Relaxed surfaces of Ti3BeCB4 (Amm2)

Miller indices refer to the conventional cell with roughly a = 3.2 Å, b = 9.2 Å, c = 5.3 Å. A slab's termination, or an adsorbate's site, needn't be the most stable one. Unless it was free, the lattice is the bulk crystal's, which may come from another functional.

A (131) slab (20 B, 5 Be, 5 C and 15 Ti atoms), relaxed in r2SCAN with the first 14 atoms held:
45
Lattice="6.17 0 0 0.5579 6.1528 0 0 0 23.6022" pbc="T T F"
Be 5.344 0.96 10.075
B 1.349 2.946 10.079
B 3.655 4.991 10.136
B 2.075 2.118 11.431
C 4.411 4.258 11.427
B 6.092 0.059 11.512
Ti 3.72 0.392 11.801
Ti 5.983 2.452 11.81
Ti 2.025 4.505 11.783
Be 3.654 2.808 12.114
B 5.829 4.794 12.117
B 1.407 0.686 12.175
B 0.385 3.966 13.469
C 2.721 6.106 13.466
B 5.927 4.649 7.441
C 1.54 0.679 7.548
B 3.778 2.587 7.496
Ti 5.447 0.806 7.734
Ti 1.509 2.797 7.793
Ti 3.764 4.877 7.779
B 3.026 1.105 7.924
Be 1.416 5.279 7.863
B 5.32 3.162 8.008
B 3.776 0.281 9.365
C 6.075 2.421 9.39
B 2.163 4.366 9.436
Ti 1.505 0.595 9.786
Ti 3.727 2.659 9.768
Ti 5.968 4.687 9.779
B 4.393 1.921 13.557
Ti 5.935 0.214 13.838
Ti 2.007 2.232 13.788
Ti 4.302 4.336 13.796
B 3.596 0.5 14.163
B 5.878 2.535 14.211
Be 1.956 4.649 14.195
C 0.479 1.8 15.54
B 4.877 5.818 15.591
Ti 2.084 0.04 15.791
Ti 4.19 2.103 15.809
B 2.662 3.783 15.801
Ti 6.462 4.057 15.818
B 1.91 2.284 16.095
B 4.216 4.348 16.14
Be 5.949 0.335 16.275

A (010) slab (12 B, 3 Be, 3 C and 9 Ti atoms), relaxed in r2SCAN with the first 9 atoms held:
27
Lattice="3.2292 0 0 0 5.2669 0 0 0 26.8773" pbc="T T F"
C 1.615 0.816 11.9
Be 1.615 2.589 11.9
Ti 0 4.415 11.9
B 1.615 0.039 13.374
Ti 0 1.769 13.438
B 1.615 3.562 13.477
B 1.615 0.929 14.874
Ti 0 4.402 14.914
B 1.615 2.673 14.977
Be 1.615 5.1 7.079
Ti 0 2.002 7.415
C 1.615 3.417 7.512
Ti 0 4.392 8.848
B 1.615 0.923 8.853
B 1.615 2.664 8.898
B 1.615 0.037 10.396
Ti 0 1.751 10.357
B 1.615 3.572 10.355
Ti 0 1.786 16.45
C 1.615 3.451 16.46
Be 1.615 5.227 16.459
B 1.615 0.946 18.043
B 1.615 2.671 17.954
Ti 0 4.398 18.038
B 1.615 3.566 19.446
B 1.615 5.249 19.425
Ti 0 1.828 19.476

A (102) slab (20 B, 5 Be, 5 C and 15 Ti atoms), relaxed in r2SCAN with the first 14 atoms held:
45
Lattice="6.17 0 0 0.5419 6.1462 0 0 0 23.6174" pbc="T T F"
B 0.714 1.555 10.145
B 5.1 5.571 10.145
Be 3.616 2.789 11.432
B 1.383 0.672 11.496
B 5.921 4.828 11.496
Ti 5.24 1.015 11.826
Ti 1.287 3.056 11.816
Ti 3.555 5.132 11.816
C 1.169 5.461 12.098
B 2.868 1.271 12.186
B 5.194 3.401 12.186
B 3.689 0.527 13.537
B 5.863 2.518 13.537
Be 1.926 4.635 13.473
Be 1.348 5.266 7.26
B 3.108 1.197 7.515
B 5.247 3.156 7.515
Ti 0.823 1.481 7.773
Ti 3.047 3.41 7.84
Ti 5.164 5.456 7.773
C 4.561 1.757 7.86
B 0.607 3.729 8.033
B 2.944 5.869 8.033
Be 5.311 0.938 9.347
B 1.433 2.981 9.448
B 3.616 4.98 9.448
Ti 2.963 1.182 9.828
Ti 5.275 3.299 9.828
Ti 1.311 5.306 9.759
C 2.862 3.612 10.042
Ti 1.306 0.831 13.841
Ti 3.548 2.863 13.833
Ti 5.77 4.918 13.841
C 5.121 1.145 14.158
B 1.181 3.118 14.251
B 3.502 5.244 14.251
Be 5.89 0.306 15.643
B 2.022 2.374 15.679
B 4.17 4.34 15.679
Ti 3.53 0.67 15.841
Ti 5.735 2.689 15.841
Ti 1.851 4.717 15.898
C 3.496 2.92 16.02
B 1.375 0.887 16.179
B 5.708 4.854 16.179

A (130) slab (40 B, 10 Be, 10 C and 30 Ti atoms), relaxed in r2SCAN:
90
Lattice="5.2669 0 0 0 13.2919 0 0 0 24.7372" pbc="T T F"
B 0.998 0.016 7.408
Be 2.582 8.925 7.357
Ti 1.802 2.386 7.493
B 0.948 4.5 7.532
B 2.599 4.505 7.478
Ti 1.67 6.749 7.484
Ti 1.808 11.272 7.488
B 2.637 0.118 7.57
C 0.895 8.876 7.577
Be 5.172 1.197 8.298
B 3.546 5.614 8.322
B 0.074 9.994 8.374
B 3.581 10.096 8.449
C 3.408 1.186 8.494
Ti 4.376 3.447 8.492
B 0.018 5.626 8.46
Ti 4.473 7.832 8.511
Ti 4.409 12.241 8.461
B 0.898 2.244 9.621
B 2.648 2.187 9.593
C 0.826 6.608 9.613
Be 2.606 6.641 9.602
Ti 1.804 8.893 9.642
B 0.933 11.029 9.555
B 2.682 11.096 9.628
Ti 1.768 0.009 9.669
Ti 1.736 4.429 9.665
Ti 4.391 1.05 10.684
B 3.55 3.221 10.661
B 0.021 3.281 10.72
Ti 4.421 5.473 10.698
B 0.058 7.657 10.663
B 3.579 7.733 10.74
Ti 4.415 9.885 10.651
C 3.452 12.126 10.692
Be 5.221 12.111 10.7
Ti 1.753 2.071 11.819
C 0.817 4.281 11.818
Be 2.591 4.287 11.838
B 0.945 8.68 11.774
B 2.69 8.758 11.849
Ti 1.786 10.947 11.834
B 2.668 13.126 11.793
Ti 1.787 6.533 11.852
B 0.923 13.192 11.863
B 0.035 0.928 12.944
B 3.557 0.862 12.874
Ti 4.42 3.107 12.903
B 0.056 5.296 12.888
Ti 4.421 7.521 12.885
C 3.451 9.773 12.919
Be 5.224 9.767 12.9
Ti 4.387 11.983 12.919
B 3.579 5.374 12.963
C 0.818 1.928 14.045
Be 2.587 1.943 14.037
B 0.946 6.321 13.997
Ti 1.787 8.581 14.039
B 2.654 10.773 14.017
Ti 1.782 4.169 14.086
B 2.692 6.397 14.074
B 0.917 10.833 14.076
Ti 1.757 13.004 14.054
Ti 4.402 0.753 15.069
B 0.049 2.958 15.109
Ti 4.437 5.161 15.095
C 3.46 7.446 15.124
Be 5.239 7.413 15.135
Ti 4.37 9.624 15.072
B 3.532 11.81 15.116
B 0.015 11.867 15.144
B 3.566 3.025 15.182
Ti 1.84 6.222 16.226
Ti 1.743 10.607 16.245
C 0.775 12.868 16.243
Ti 1.776 1.813 16.276
B 0.948 3.958 16.288
B 2.651 8.428 16.277
B 2.708 4.06 16.363
B 0.913 8.44 16.415
Be 2.538 12.857 16.439
B 0.003 0.644 17.167
Ti 4.441 2.782 17.249
C 3.529 5.178 17.16
B 3.582 9.554 17.205
Ti 4.436 11.668 17.244
B 3.631 0.746 17.329
Ti 4.304 7.305 17.253
B 5.232 9.549 17.26
Be 5.216 5.129 17.38
